Relaxed structures: Im-3m Li(110) on P4/mmm BaNb4O6(001)

6 cells of Li(110) on 3 of BaNb4O6(001), with [1-1-1] along [110]; the film is strained by +4.2% and −1.7% in the plane and −1.6% along its normal. The learned potential PET-MAD placed the film on the substrate, for up to three pairs of terminations. DFT then relaxed up to 6 Å on each side of the interface, with the rest of the substrate held and the rest of the film rigid, and the same atoms of each slab alone.

The strained slab of Im-3m Li(110) alone (Li30), relaxed in r2SCAN+rVV10:
30
Lattice="4.1809 4.1809 0 -8.3617 4.1809 0 0 0 23.04" pbc="T T F"
Li -0.442 1.473 6.8
Li -3.926 2.17 6.8
Li 1.649 3.564 6.8
Li -1.835 4.26 6.8
Li -5.319 4.957 6.8
Li -3.229 7.048 6.8
Li -2.181 1.812 9.134
Li -0.09 3.902 9.134
Li -3.574 4.599 9.134
Li -7.058 5.296 9.134
Li -1.484 6.689 9.134
Li -4.968 7.386 9.134
Li -0.436 1.472 11.517
Li -3.92 2.169 11.517
Li 1.654 3.562 11.517
Li -1.83 4.259 11.517
Li -5.314 4.956 11.517
Li -3.223 7.046 11.517
Li -2.182 1.809 13.904
Li -0.091 3.899 13.904
Li -3.575 4.596 13.904
Li -7.059 5.293 13.904
Li -1.485 6.686 13.904
Li -4.969 7.383 13.904
Li -0.442 1.472 16.24
Li -3.926 2.169 16.24
Li 1.649 3.563 16.24
Li -1.835 4.259 16.24
Li -5.319 4.956 16.24
Li -3.229 7.047 16.24

The interface (Ba6Li30Nb24O36), relaxed in r2SCAN+rVV10:
96
Lattice="4.1809 4.1809 0 -8.3617 4.1809 0 0 0 40.32" pbc="T T F"
O 0 2.088 6.862
O -6.273 4.181 6.859
O -2.092 4.181 6.859
O 2.089 4.181 6.859
O -4.181 6.269 6.862
O 0 6.269 6.862
Nb -2.084 2.096 6.981
Nb 2.097 2.096 6.981
Nb -2.084 6.277 6.981
Nb 0.002 2.088 8.915
Nb -6.268 4.172 8.916
Nb -2.087 4.172 8.916
Nb 2.094 4.172 8.916
Nb -4.179 6.269 8.915
Nb 0.002 6.269 8.915
O -4.178 4.178 9.021
O 0.003 4.178 9.021
O -4.178 8.359 9.021
Nb -2.089 2.09 11.002
Nb -6.27 6.271 11.002
Nb -2.089 6.271 11.002
O 0 2.087 11.073
O -6.27 4.18 11.075
O -2.089 4.18 11.075
O 2.091 4.18 11.075
O -4.181 6.268 11.073
O 0 6.268 11.073
Ba 0 0 13.05
O -2.09 2.09 13.05
O 2.09 2.09 13.05
Ba -4.181 4.181 13.05
Ba 0 4.181 13.05
O -2.09 6.271 13.05
O -4.181 2.09 15.037
O 0 2.09 15.037
O -6.271 4.181 15.037
O -2.09 4.181 15.037
O 2.09 4.181 15.037
O -4.181 6.271 15.037
Nb -2.09 2.09 15.128
Nb 2.09 2.09 15.128
Nb -2.09 6.271 15.128
Nb -4.18 2.091 17.142
Nb -0.002 2.09 17.142
Nb -6.271 4.181 17.141
O -4.18 4.181 17.148
Nb -2.089 4.181 17.143
O 0 4.181 17.149
Nb 2.09 4.181 17.144
O 4.18 4.18 17.149
Nb -4.181 6.271 17.144
Nb -2.09 2.091 19.172
Nb 2.084 2.083 19.171
Nb -2.085 6.277 19.169
O -4.178 2.093 19.261
O -0.003 2.088 19.261
O -6.272 4.18 19.26
O -2.087 4.184 19.266
O 2.088 4.178 19.268
O -4.181 6.271 19.266
Ba -4.169 4.194 21.057
Ba 0.002 4.18 21.055
Ba 4.166 4.165 21.061
O -2.087 2.095 21.28
O -6.305 6.234 21.276
O -2.059 6.306 21.268
Li -2.077 2.112 23.111
Li -6.396 6.119 23.103
Li -1.986 6.413 23.081
Li 0.014 4.274 24.547
Li 3.639 3.816 24.58
Li -3.708 4.584 24.573
Li -2.599 7.234 26.106
Li -0.144 1.911 26.219
Li -3.803 2.408 26.283
Li -5.37 5.644 26.368
Li 1.827 4.144 26.639
Li -1.748 4.448 26.611
Li 1.46 1.518 28.781
Li -2.024 2.215 28.781
Li -5.508 2.912 28.781
Li 3.55 3.608 28.781
Li 0.066 4.305 28.781
Li -3.418 5.002 28.781
Li -0.286 1.855 31.169
Li -3.77 2.551 31.169
Li 1.805 3.945 31.169
Li -1.679 4.642 31.169
Li -5.163 5.339 31.169
Li -3.073 7.429 31.169
Li 1.454 1.518 33.505
Li -2.03 2.215 33.505
Li -5.514 2.912 33.505
Li 3.545 3.609 33.505
Li 0.061 4.305 33.505
Li -3.423 5.002 33.505
